Relaxed structures from a DFT study of these cases:
- MoCl5 adsorbed on a full inhibitor layer of CF3C2H4SH (bound by CF3C2H4SH + OH* → C3H4SF3* + H2O; 2.7 per nm²) on amorphous Al2O3 with 7.2 OH per nm²
- the reaction MoCl5 → MoCl4* + Cl* at a full inhibitor layer of CF3C2H4SH (bound by CF3C2H4SH + OH* → C3H4SF3* + H2O; 2.7 per nm²) on amorphous Al2O3 with 7.2 OH per nm²
- the reaction O-H* + MoCl5 → O-MoCl4* + HCl at a full inhibitor layer of CF3C2H4SH (bound by CF3C2H4SH + OH* → C3H4SF3* + H2O; 2.7 per nm²) on amorphous Al2O3 with 7.2 OH per nm²
- the reaction [C3H4F3S]* + MoCl5 → Cl* + [C3H4F3S]MoCl4 at a full inhibitor layer of CF3C2H4SH (bound by CF3C2H4SH + OH* → C3H4SF3* + H2O; 2.7 per nm²) on amorphous Al2O3 with 7.2 OH per nm²
- MoCl5 adsorbed on a full inhibitor layer of CF3C2H4SH (bound by CF3C2H4SH + OH* → C3H4SF3* + H2O; 2.7 per nm²), less one molecule per cell, on amorphous Al2O3 with 7.2 OH per nm²
- the reaction [C3H4F3S]* + MoCl5 → Cl* + [C3H4F3S]MoCl4 at a full inhibitor layer of CF3C2H4SH (bound by CF3C2H4SH + OH* → C3H4SF3* + H2O; 2.7 per nm²), less one molecule per cell, on amorphous Al2O3 with 7.2 OH per nm²
- the reaction MoCl5 → MoCl4* + Cl* at a full inhibitor layer of CF3C2H4SH (bound by CF3C2H4SH + OH* → C3H4SF3* + H2O; 2.7 per nm²), less one molecule per cell, on amorphous Al2O3 with 7.2 OH per nm²
- the reaction O-H* + MoCl5 → O-MoCl4* + HCl at a full inhibitor layer of CF3C2H4SH (bound by CF3C2H4SH + OH* → C3H4SF3* + H2O; 2.7 per nm²), less one molecule per cell, on amorphous Al2O3 with 7.2 OH per nm²

They can include metastable forms and reference structures, such as a clean host or a free molecule. Learned potentials proposed many of the starting structures, and made any amorphous part.

A slab (Al36C6ClF6H19O58S2), relaxed in r2SCAN+rVV10 with the first 52 atoms held:
128
Lattice="10.3634 0 0 -0.0736 10.699 0 0 0 30" pbc="T T F"
H 0.559 4.656 6
H 9.607 0.713 6.199
H 5.632 10.403 6.731
O 0.467 5.129 6.829
O 9.748 10.666 6.761
H 9.216 6.821 7.071
O 5.081 10.394 7.52
H 5.85 3.325 7.611
H 1.074 0.032 7.696
O 8.667 6.339 7.703
O 9.895 2.857 7.856
O 7.309 9.059 7.923
O 7.394 1.112 8.008
O 5.21 2.731 8.013
O 2.407 3.369 8.13
Al 9.449 4.684 8.081
Al 1.776 5.05 8.104
O 2.843 6.349 8.106
Al 8.641 10.293 8.097
O 1.708 0.529 8.281
Al 1.059 2.227 8.485
Al 5.694 1.061 8.626
O 7.882 4.029 8.639
O 9.609 8.793 8.656
Al 8.473 2.212 8.85
Al 5.698 9.097 8.78
Al 8.071 7.672 8.858
O 3.776 9.044 9.201
Al 3.864 3.176 9.336
O 0.419 4.942 9.326
O 9.387 0.712 9.424
Al 3.141 7.388 9.432
O 4.031 1.361 9.509
O 6.329 7.542 9.528
Al 2.936 10.63 9.5
O 5.972 10.427 9.972
Al 6.879 4.149 10.114
O 0.801 2.328 10.245
O 5.134 4.168 10.174
Al 10.305 8.272 10.16
O 1.593 7.613 10.329
O 9.011 7.104 10.36
O 7.605 2.534 10.503
O 2.728 4.054 10.619
Al 0.226 0.58 10.739
O 4.096 6.629 10.674
Al 0.954 4.024 10.781
O 1.936 10.629 10.955
O 7.274 5.504 11.122
Al 5.875 6.843 11.183
O 9.971 9.604 11.252
Al 4.009 4.947 11.604
Al 5.878 10.116 11.64
Al 8.885 5.937 11.695
O 10.075 4.594 11.931
Al 7.999 1.821 12.097
Al 2.01 7.276 12.085
O 9.704 1.267 12.2
O 6.382 8.465 12.215
O 4.388 10.558 12.508
O 6.862 0.55 12.594
O 2.494 5.645 12.588
O 5.246 5.973 12.62
O 0.314 7.458 12.686
Al 2.561 10.413 12.678
O 4.445 3.619 12.854
Al 10.115 9.155 12.898
O 2.773 8.544 13.056
O 7.558 3.117 13.165
O 2.319 1.45 13.345
O 8.652 5.96 13.501
O 0.916 10.245 13.507
Al 0.398 1.231 13.697
Al 5.991 3.371 13.817
Al 9.749 4.409 13.797
Al 3.495 2.566 13.884
Al 7.112 8.559 13.898
Al 5.41 0.257 14.022
O 8.858 8.634 13.973
O 0.132 2.895 14.184
Al 2.297 5.397 14.329
Al 5.174 6.185 14.325
O 5.072 1.917 14.526
Al 9.996 7.077 14.456
O 0.601 5.546 14.557
O 6.532 7.182 14.804
O 6.682 10.053 14.828
O 6.065 4.755 14.936
O 3.529 6.603 14.865
Al 2.879 8.355 14.912
O 3.963 9.935 14.932
O 9.538 0.824 15.033
O 2.752 3.786 14.984
Al 7.685 5.657 15.096
O 1.041 8.074 15.197
O 8.695 4.2 15.337
Al 9.369 2.582 15.668
H 2.084 3.461 15.67
Al 8.131 0.064 15.759
O 8.923 6.739 15.926
H 3.997 10.075 15.895
H 0.938 8.202 16.152
O 7.759 1.761 16.31
H 8.687 7.515 16.483
H 7.066 2.117 16.867
S 0.675 2.77 17.227
Cl 3.029 8.526 17.189
H 10.26 5.063 17.313
S 8.315 9.395 17.482
H 0.266 10.167 17.593
C 0.247 4.346 18.056
C 9.782 10.164 18.28
H 9.61 0.503 18.501
H 1.162 4.727 18.51
H 8.661 3.647 18.689
F 8.517 6.23 18.9
C 9.552 4.109 19.124
H 0.208 8.445 19.35
C 10.133 9.421 19.559
F 1.894 10.467 19.715
C 9.098 5.383 19.784
H 9.923 3.44 19.902
H 9.248 9.266 20.178
F 10.12 6.058 20.348
C 0.758 10.203 20.386
F 8.193 5.146 20.748
F 0.322 0.697 20.775
F 1.097 9.538 21.504

A molecule (C3Cl4F3H4MoS, net moment 1 μB), relaxed in r2SCAN+rVV10:
16
C3Cl4F3H4MoS
F 0.063 -3.524 -0.306
C 0.807 -2.46 0.036
F 1.548 -2.816 1.106
F 1.664 -2.224 -0.975
C -0.058 -1.26 0.33
C 0.786 -0.056 0.719
S -0.246 1.373 1.178
H -0.744 -1.538 1.131
H -0.641 -1.049 -0.568
H 1.467 0.232 -0.079
H 1.361 -0.262 1.624
Mo -1.064 2.525 -0.569
Cl -2.148 3.803 1.023
Cl 0.059 1.209 -2.119
Cl -3.03 1.755 -1.342
Cl 0.176 4.294 -1.189

A slab (Al36C6Cl5F6H20MoO59S2, net moment 1 μB), relaxed in r2SCAN+rVV10 with the first 52 atoms held:
135
Lattice="10.3634 0 0 -0.0736 10.699 0 0 0 27.5" pbc="T T F"
H 0.559 4.656 6
H 9.607 0.713 6.199
H 5.632 10.403 6.731
O 0.467 5.129 6.829
O 9.748 10.666 6.761
H 9.216 6.821 7.071
O 5.081 10.394 7.52
H 5.85 3.325 7.611
H 1.074 0.032 7.696
O 8.667 6.339 7.703
O 9.895 2.857 7.856
O 7.309 9.059 7.923
O 7.394 1.112 8.008
O 5.21 2.731 8.013
O 2.407 3.369 8.13
Al 9.449 4.684 8.081
Al 1.776 5.05 8.104
O 2.843 6.349 8.106
Al 8.641 10.293 8.097
O 1.708 0.529 8.281
Al 1.059 2.227 8.485
Al 5.694 1.061 8.626
O 7.882 4.029 8.639
O 9.609 8.793 8.656
Al 8.473 2.212 8.85
Al 5.698 9.097 8.78
Al 8.071 7.672 8.858
O 3.776 9.044 9.201
Al 3.864 3.176 9.336
O 0.419 4.942 9.326
O 9.387 0.712 9.424
Al 3.141 7.388 9.432
O 4.031 1.361 9.509
O 6.329 7.542 9.528
Al 2.936 10.63 9.5
O 5.972 10.427 9.972
Al 6.879 4.149 10.114
O 0.801 2.328 10.245
O 5.134 4.168 10.174
Al 10.305 8.272 10.16
O 1.593 7.613 10.329
O 9.011 7.104 10.36
O 7.605 2.534 10.503
O 2.728 4.054 10.619
Al 0.226 0.58 10.739
O 4.096 6.629 10.674
Al 0.954 4.024 10.781
O 1.936 10.629 10.955
O 7.274 5.504 11.122
Al 5.875 6.843 11.183
O 9.971 9.604 11.252
Al 4.009 4.947 11.604
Al 5.879 10.117 11.646
Al 8.883 5.942 11.714
O 10.08 4.601 11.942
Al 8.007 1.819 12.101
Al 2.007 7.267 12.074
O 9.716 1.278 12.198
O 6.386 8.462 12.221
O 4.396 10.556 12.542
O 6.874 0.545 12.593
O 2.497 5.643 12.59
O 5.245 5.97 12.606
O 0.318 7.452 12.682
Al 2.564 10.427 12.668
O 4.445 3.619 12.864
Al 10.131 9.154 12.892
O 2.783 8.543 13.025
O 7.571 3.11 13.179
O 2.325 1.457 13.342
O 8.648 5.96 13.529
O 0.924 10.253 13.504
Al 0.402 1.25 13.703
Al 5.999 3.362 13.821
Al 9.732 4.418 13.821
Al 3.51 2.552 13.901
Al 7.13 8.555 13.904
O 8.879 8.636 13.969
Al 5.449 0.236 14.051
O 0.14 2.915 14.208
Al 2.296 5.372 14.322
Al 5.19 6.178 14.298
O 5.086 1.899 14.521
Al 10.006 7.091 14.471
O 0.61 5.567 14.576
O 6.522 7.189 14.816
Al 2.9 8.335 14.849
O 6.733 10.048 14.838
O 6.053 4.753 14.925
O 3.535 6.593 14.862
O 9.527 0.851 15.006
O 2.769 3.781 15.003
O 4.053 9.774 14.983
Al 7.674 5.67 15.197
O 1.086 8.109 15.21
O 8.684 4.202 15.371
Al 9.347 2.575 15.699
H 2.092 3.458 15.69
Al 8.133 10.692 15.794
O 8.933 6.812 15.932
H 0.796 8.776 15.857
H 4.196 10.008 15.93
H 8.686 7.64 16.404
O 7.841 1.653 16.46
Cl 1.686 0.023 16.783
O 8.552 9.389 16.857
H 4.303 5.415 16.972
H 5.445 7.691 16.984
H 7.144 1.94 17.055
S 0.674 2.936 17.234
H 10.321 5.243 17.156
F 7.007 5.698 17.365
S 3.131 8.106 17.457
Cl 5.001 0.138 17.741
H 9.055 9.546 17.662
C 4.774 7.386 17.789
C 0.385 4.602 17.927
C 4.672 5.866 17.894
F 5.981 3.9 18.053
H 1.368 4.993 18.197
C 5.998 5.231 18.206
H 3.995 5.577 18.701
H 5.143 7.817 18.719
Mo 2.778 10.18 18.783
H 8.844 4.244 18.898
F 9.251 6.854 18.984
C 9.856 4.564 19.157
F 6.432 5.5 19.434
Cl 2.772 1.624 19.485
Cl 0.751 9.606 19.687
C 9.76 5.915 19.815
H 10.245 3.867 19.902
F 0.607 6.361 20.211
Cl 3.909 9.133 20.467
F 8.972 5.887 20.904

A slab (Al36C6Cl5F6H20MoO59S2, net moment 1 μB), relaxed in r2SCAN+rVV10 with the first 52 atoms held:
135
Lattice="10.3634 0 0 -0.0736 10.699 0 0 0 27.5" pbc="T T F"
H 0.559 4.656 6
H 9.607 0.713 6.199
H 5.632 10.403 6.731
O 0.467 5.129 6.829
O 9.748 10.666 6.761
H 9.216 6.821 7.071
O 5.081 10.394 7.52
H 5.85 3.325 7.611
H 1.074 0.032 7.696
O 8.667 6.339 7.703
O 9.895 2.857 7.856
O 7.309 9.059 7.923
O 7.394 1.112 8.008
O 5.21 2.731 8.013
O 2.407 3.369 8.13
Al 9.449 4.684 8.081
Al 1.776 5.05 8.104
O 2.843 6.349 8.106
Al 8.641 10.293 8.097
O 1.708 0.529 8.281
Al 1.059 2.227 8.485
Al 5.694 1.061 8.626
O 7.882 4.029 8.639
O 9.609 8.793 8.656
Al 8.473 2.212 8.85
Al 5.698 9.097 8.78
Al 8.071 7.672 8.858
O 3.776 9.044 9.201
Al 3.864 3.176 9.336
O 0.419 4.942 9.326
O 9.387 0.712 9.424
Al 3.141 7.388 9.432
O 4.031 1.361 9.509
O 6.329 7.542 9.528
Al 2.936 10.63 9.5
O 5.972 10.427 9.972
Al 6.879 4.149 10.114
O 0.801 2.328 10.245
O 5.134 4.168 10.174
Al 10.305 8.272 10.16
O 1.593 7.613 10.329
O 9.011 7.104 10.36
O 7.605 2.534 10.503
O 2.728 4.054 10.619
Al 0.226 0.58 10.739
O 4.096 6.629 10.674
Al 0.954 4.024 10.781
O 1.936 10.629 10.955
O 7.274 5.504 11.122
Al 5.875 6.843 11.183
O 9.971 9.604 11.252
Al 4.009 4.947 11.604
Al 5.876 10.114 11.642
Al 8.886 5.935 11.715
O 10.087 4.592 11.954
Al 8.003 1.814 12.1
Al 2.012 7.273 12.075
O 9.72 1.292 12.195
O 6.381 8.456 12.207
O 4.392 10.562 12.524
O 6.875 0.536 12.591
O 2.504 5.652 12.599
O 5.245 5.971 12.607
O 0.328 7.458 12.691
Al 2.561 10.433 12.668
O 4.439 3.626 12.864
Al 10.129 9.156 12.895
O 2.786 8.55 13.026
O 7.561 3.099 13.181
O 2.312 1.468 13.329
O 8.656 5.961 13.526
O 0.921 10.256 13.509
Al 0.386 1.247 13.709
Al 5.993 3.364 13.824
Al 9.748 4.417 13.842
Al 3.505 2.552 13.887
Al 7.127 8.542 13.882
Al 5.437 0.238 14.037
O 8.874 8.635 13.965
O 0.144 2.903 14.269
Al 2.301 5.402 14.334
Al 5.185 6.178 14.3
O 5.075 1.901 14.508
Al 10.012 7.093 14.477
O 0.614 5.568 14.583
O 6.524 7.184 14.803
O 6.694 10.012 14.818
O 9.449 0.832 14.949
O 6.042 4.754 14.929
O 3.539 6.616 14.875
Al 2.901 8.362 14.853
O 2.769 3.793 14.997
O 4.011 9.837 14.96
Al 7.67 5.676 15.184
O 1.095 8.115 15.226
O 8.656 4.197 15.351
H 2.086 3.493 15.641
Al 9.242 2.537 15.662
Al 8.081 10.667 15.765
O 8.934 6.811 15.925
H 0.803 8.758 15.895
H 4.135 10.101 15.901
O 7.721 1.63 16.374
H 8.684 7.638 16.394
Cl 1.664 0.109 16.765
O 8.527 9.394 16.855
H 7.004 1.887 16.962
H 5.524 7.802 16.953
H 4.351 5.536 17.073
F 7.058 5.78 17.348
S 0.351 2.836 17.375
S 3.221 8.251 17.439
H 9.065 9.584 17.63
Cl 5.018 0.315 17.676
H 9.269 4.704 17.801
F 1.809 5.457 17.82
C 4.866 7.536 17.782
C 4.757 6.024 17.96
F 6.033 4.048 18.184
C 6.078 5.382 18.257
C 9.766 3.973 18.442
F 0.233 6.804 18.441
H 5.244 8.013 18.685
Mo 2.814 10.278 18.747
H 4.099 5.777 18.794
C 1.045 5.827 18.88
H 9.001 3.392 18.959
Cl 2.761 1.739 19.445
F 6.575 5.714 19.449
C 0.278 4.677 19.467
Cl 0.799 9.696 19.702
F 1.881 6.371 19.789
H 0.992 3.987 19.921
H 10.026 5.099 20.265
Cl 3.994 9.3 20.454

A slab (Al36C6F6H20O59S2), relaxed in r2SCAN+rVV10 with the first 52 atoms held:
129
Lattice="10.3634 0 0 -0.0736 10.699 0 0 0 27.5" pbc="T T F"
H 0.559 4.656 6
H 9.607 0.713 6.199
H 5.632 10.403 6.731
O 0.467 5.129 6.829
O 9.748 10.666 6.761
H 9.216 6.821 7.071
O 5.081 10.394 7.52
H 5.85 3.325 7.611
H 1.074 0.032 7.696
O 8.667 6.339 7.703
O 9.895 2.857 7.856
O 7.309 9.059 7.923
O 7.394 1.112 8.008
O 5.21 2.731 8.013
O 2.407 3.369 8.13
Al 9.449 4.684 8.081
Al 1.776 5.05 8.104
O 2.843 6.349 8.106
Al 8.641 10.293 8.097
O 1.708 0.529 8.281
Al 1.059 2.227 8.485
Al 5.694 1.061 8.626
O 7.882 4.029 8.639
O 9.609 8.793 8.656
Al 8.473 2.212 8.85
Al 5.698 9.097 8.78
Al 8.071 7.672 8.858
O 3.776 9.044 9.201
Al 3.864 3.176 9.336
O 0.419 4.942 9.326
O 9.387 0.712 9.424
Al 3.141 7.388 9.432
O 4.031 1.361 9.509
O 6.329 7.542 9.528
Al 2.936 10.63 9.5
O 5.972 10.427 9.972
Al 6.879 4.149 10.114
O 0.801 2.328 10.245
O 5.134 4.168 10.174
Al 10.305 8.272 10.16
O 1.593 7.613 10.329
O 9.011 7.104 10.36
O 7.605 2.534 10.503
O 2.728 4.054 10.619
Al 0.226 0.58 10.739
O 4.096 6.629 10.674
Al 0.954 4.024 10.781
O 1.936 10.629 10.955
O 7.274 5.504 11.122
Al 5.875 6.843 11.183
O 9.971 9.604 11.252
Al 4.009 4.947 11.604
Al 5.88 10.122 11.642
Al 8.882 5.937 11.708
O 10.07 4.59 11.937
Al 8.01 1.822 12.098
Al 2.01 7.277 12.085
O 9.714 1.269 12.204
O 6.377 8.463 12.212
O 4.393 10.56 12.516
O 6.867 0.558 12.592
O 2.488 5.642 12.582
O 5.249 5.964 12.604
O 0.316 7.463 12.693
Al 2.565 10.409 12.684
O 4.455 3.616 12.851
Al 10.115 9.164 12.896
O 2.78 8.536 13.063
O 7.591 3.12 13.18
O 2.32 1.454 13.341
O 8.638 5.953 13.523
O 0.923 10.243 13.513
Al 0.403 1.236 13.708
Al 6.008 3.368 13.812
Al 9.702 4.395 13.813
Al 3.509 2.557 13.876
Al 7.109 8.55 13.892
Al 5.418 0.252 14.036
O 8.854 8.644 13.961
O 0.118 2.898 14.214
Al 2.28 5.384 14.316
Al 5.184 6.167 14.298
Al 9.994 7.077 14.445
O 5.086 1.918 14.524
O 0.585 5.536 14.561
O 6.516 7.183 14.806
O 6.689 10.042 14.823
O 6.058 4.747 14.927
O 3.539 6.569 14.852
Al 2.9 8.336 14.921
O 3.96 9.944 14.934
O 9.548 0.816 15.032
O 2.746 3.773 14.98
Al 7.671 5.667 15.195
O 1.067 8.054 15.226
O 8.68 4.195 15.39
H 2.062 3.416 15.621
Al 9.354 2.56 15.703
Al 8.11 10.679 15.751
O 8.93 6.814 15.923
H 3.955 10.059 15.908
H 0.98 8.01 16.191
O 7.796 1.65 16.392
H 8.65 7.641 16.373
H 7.093 2.006 16.938
H 5.454 7.937 16.927
O 8.396 9.393 16.878
H 0.161 5.112 17.027
H 4.235 5.707 16.986
S 0.63 2.745 17.295
S 3.115 8.488 17.308
F 6.93 5.86 17.38
C 4.723 7.703 17.703
H 8.906 9.534 17.677
C 0.494 4.487 17.855
C 4.603 6.192 17.891
H 1.5 4.795 18.146
F 5.824 4.189 18.229
C 5.9 5.531 18.258
H 5.07 8.163 18.629
H 8.883 4.423 18.746
H 3.9 5.962 18.695
F 9.548 6.967 18.757
C 9.914 4.632 19.041
F 6.358 5.885 19.459
C 9.945 6.016 19.634
H 10.182 3.936 19.838
F 0.821 6.364 20.041
F 9.136 6.114 20.706

A slab (Al36C6Cl5F6H20MoO59S2, net moment 1 μB), relaxed in r2SCAN+rVV10 with the first 52 atoms held:
135
Lattice="10.3634 0 0 -0.0736 10.699 0 0 0 27.5" pbc="T T F"
H 0.559 4.656 6
H 9.607 0.713 6.199
H 5.632 10.403 6.731
O 0.467 5.129 6.829
O 9.748 10.666 6.761
H 9.216 6.821 7.071
O 5.081 10.394 7.52
H 5.85 3.325 7.611
H 1.074 0.032 7.696
O 8.667 6.339 7.703
O 9.895 2.857 7.856
O 7.309 9.059 7.923
O 7.394 1.112 8.008
O 5.21 2.731 8.013
O 2.407 3.369 8.13
Al 9.449 4.684 8.081
Al 1.776 5.05 8.104
O 2.843 6.349 8.106
Al 8.641 10.293 8.097
O 1.708 0.529 8.281
Al 1.059 2.227 8.485
Al 5.694 1.061 8.626
O 7.882 4.029 8.639
O 9.609 8.793 8.656
Al 8.473 2.212 8.85
Al 5.698 9.097 8.78
Al 8.071 7.672 8.858
O 3.776 9.044 9.201
Al 3.864 3.176 9.336
O 0.419 4.942 9.326
O 9.387 0.712 9.424
Al 3.141 7.388 9.432
O 4.031 1.361 9.509
O 6.329 7.542 9.528
Al 2.936 10.63 9.5
O 5.972 10.427 9.972
Al 6.879 4.149 10.114
O 0.801 2.328 10.245
O 5.134 4.168 10.174
Al 10.305 8.272 10.16
O 1.593 7.613 10.329
O 9.011 7.104 10.36
O 7.605 2.534 10.503
O 2.728 4.054 10.619
Al 0.226 0.58 10.739
O 4.096 6.629 10.674
Al 0.954 4.024 10.781
O 1.936 10.629 10.955
O 7.274 5.504 11.122
Al 5.875 6.843 11.183
O 9.971 9.604 11.252
Al 4.009 4.947 11.604
Al 5.891 10.112 11.648
Al 8.876 5.944 11.709
O 10.084 4.62 11.931
Al 8.008 1.82 12.1
Al 2.008 7.265 12.077
O 9.715 1.272 12.186
O 6.405 8.46 12.222
O 4.402 10.531 12.549
O 6.877 0.543 12.595
O 2.505 5.645 12.596
O 5.24 5.987 12.611
O 0.331 7.48 12.703
Al 2.566 10.427 12.664
O 4.458 3.627 12.865
Al 10.126 9.174 12.901
O 2.785 8.539 13.033
O 7.57 3.109 13.171
O 2.338 1.456 13.323
O 8.657 5.984 13.521
O 0.936 10.259 13.506
Al 0.413 1.261 13.679
Al 6.008 3.348 13.838
Al 9.756 4.439 13.806
Al 3.512 2.561 13.888
Al 7.138 8.549 13.909
O 8.887 8.647 13.997
Al 5.434 0.238 14.051
O 0.155 2.929 14.154
Al 2.308 5.366 14.333
Al 5.198 6.165 14.309
O 5.073 1.892 14.511
Al 10.005 7.101 14.469
O 0.624 5.59 14.561
O 6.532 7.184 14.822
Al 2.893 8.331 14.84
O 6.714 10.044 14.836
O 6.078 4.75 14.914
O 3.542 6.598 14.879
O 9.525 0.851 14.953
O 2.75 3.765 14.986
O 3.978 9.809 15.021
Al 7.684 5.647 15.189
O 8.731 4.219 15.342
O 1.092 8.135 15.252
Al 8.152 0.115 15.745
Al 9.38 2.591 15.667
H 2.096 3.376 15.663
O 8.949 6.764 15.939
H 4.163 10.018 15.959
H 0.796 8.585 16.055
O 7.776 1.78 16.306
H 8.719 7.501 16.528
H 5.349 7.401 16.77
H 0.482 5.071 16.949
H 7.367 2.018 17.157
S 0.711 2.664 17.179
O 5.238 0.127 17.255
F 6.846 5.479 17.441
Cl 8.66 9.532 17.353
S 3.152 7.949 17.48
C 4.935 7.664 17.741
C 0.786 4.401 17.753
Cl 4.296 3.075 17.998
H 1.838 4.578 17.991
H 5.396 8.598 18.05
H 2.998 9.072 18.232
H 4.543 5.692 18.595
Mo 4.959 0.932 18.706
H 9.232 4.587 18.742
C 6.601 6.082 18.683
F 0.029 7.002 18.657
C 5.181 6.562 18.761
F 7.498 7.067 18.78
C 10.294 4.648 18.984
Cl 2.726 0.528 19.206
Cl 6.985 1.948 19.309
F 6.886 5.162 19.593
C 0.2 6.009 19.569
H 0.139 3.912 19.763
H 5.01 6.926 19.776
F 1.47 6.122 20.015
Cl 5.387 10.044 20.334
F 9.754 6.284 20.602

A slab (Al36C6Cl5F6H20MoO59S2, net moment 1 μB), relaxed in r2SCAN+rVV10 with the first 52 atoms held:
135
Lattice="10.3634 0 0 -0.0736 10.699 0 0 0 27.5" pbc="T T F"
H 0.559 4.656 6
H 9.607 0.713 6.199
H 5.632 10.403 6.731
O 0.467 5.129 6.829
O 9.748 10.666 6.761
H 9.216 6.821 7.071
O 5.081 10.394 7.52
H 5.85 3.325 7.611
H 1.074 0.032 7.696
O 8.667 6.339 7.703
O 9.895 2.857 7.856
O 7.309 9.059 7.923
O 7.394 1.112 8.008
O 5.21 2.731 8.013
O 2.407 3.369 8.13
Al 9.449 4.684 8.081
Al 1.776 5.05 8.104
O 2.843 6.349 8.106
Al 8.641 10.293 8.097
O 1.708 0.529 8.281
Al 1.059 2.227 8.485
Al 5.694 1.061 8.626
O 7.882 4.029 8.639
O 9.609 8.793 8.656
Al 8.473 2.212 8.85
Al 5.698 9.097 8.78
Al 8.071 7.672 8.858
O 3.776 9.044 9.201
Al 3.864 3.176 9.336
O 0.419 4.942 9.326
O 9.387 0.712 9.424
Al 3.141 7.388 9.432
O 4.031 1.361 9.509
O 6.329 7.542 9.528
Al 2.936 10.63 9.5
O 5.972 10.427 9.972
Al 6.879 4.149 10.114
O 0.801 2.328 10.245
O 5.134 4.168 10.174
Al 10.305 8.272 10.16
O 1.593 7.613 10.329
O 9.011 7.104 10.36
O 7.605 2.534 10.503
O 2.728 4.054 10.619
Al 0.226 0.58 10.739
O 4.096 6.629 10.674
Al 0.954 4.024 10.781
O 1.936 10.629 10.955
O 7.274 5.504 11.122
Al 5.875 6.843 11.183
O 9.971 9.604 11.252
Al 4.009 4.947 11.604
Al 5.892 10.12 11.646
Al 8.877 5.943 11.711
O 10.076 4.609 11.939
Al 8.011 1.82 12.097
Al 2.006 7.279 12.093
O 9.718 1.279 12.185
O 6.389 8.457 12.213
O 4.396 10.544 12.518
O 6.886 0.542 12.604
O 2.484 5.641 12.58
O 5.249 5.962 12.6
O 0.314 7.478 12.708
Al 2.563 10.401 12.681
O 4.458 3.613 12.847
Al 10.108 9.175 12.903
O 2.778 8.534 13.075
O 7.589 3.113 13.18
O 2.324 1.457 13.319
O 8.644 5.978 13.531
O 0.922 10.252 13.508
Al 0.417 1.253 13.67
Al 6.007 3.351 13.81
Al 9.733 4.432 13.816
Al 3.509 2.556 13.87
Al 7.114 8.528 13.895
O 8.857 8.668 13.996
Al 5.376 0.229 14.053
O 0.13 2.915 14.18
Al 2.292 5.376 14.317
Al 5.187 6.153 14.294
O 5.079 1.905 14.515
Al 10.005 7.097 14.467
O 0.604 5.559 14.574
O 3.545 6.56 14.842
O 6.518 7.168 14.803
O 6.662 10.016 14.836
O 9.505 0.829 14.934
O 6.065 4.731 14.917
Al 2.904 8.325 14.941
O 2.749 3.764 14.974
O 3.946 9.943 14.957
Al 7.664 5.654 15.204
O 1.065 8.076 15.25
O 8.72 4.216 15.393
Al 8.112 0.103 15.634
H 2.075 3.368 15.613
Al 9.367 2.577 15.654
O 8.902 6.836 15.913
H 3.97 10.047 15.935
O 7.743 1.76 16.249
H 0.999 8.034 16.219
H 9.275 6.671 16.793
H 7.069 2.074 16.86
H 4.208 5.616 16.9
H 5.473 7.837 16.979
S 0.777 2.294 17.075
O 8.394 9.868 17.136
F 6.923 5.769 17.339
S 3.142 8.425 17.314
C 4.713 7.573 17.716
C 4.574 6.054 17.828
F 5.79 4.028 18.013
H 1.344 4.382 18.148
C 5.862 5.358 18.17
Cl 5.888 0.118 18.372
C 0.828 3.475 18.465
H 3.865 5.79 18.616
H 10.175 3.742 18.749
H 5.034 7.986 18.673
Cl 10.278 6.636 18.751
Mo 8.069 10.29 18.811
H 10.308 7.909 19.102
H 2.547 2.485 19.342
F 6.296 5.604 19.4
C 1.553 2.83 19.638
Cl 10.272 9.914 19.557
Cl 8.344 1.692 19.659
H 0.996 1.965 20.002
Cl 7.387 8.605 20.137
F 2.494 4.853 20.438
C 1.729 3.786 20.785
F 0.555 4.279 21.222
F 2.333 3.201 21.832
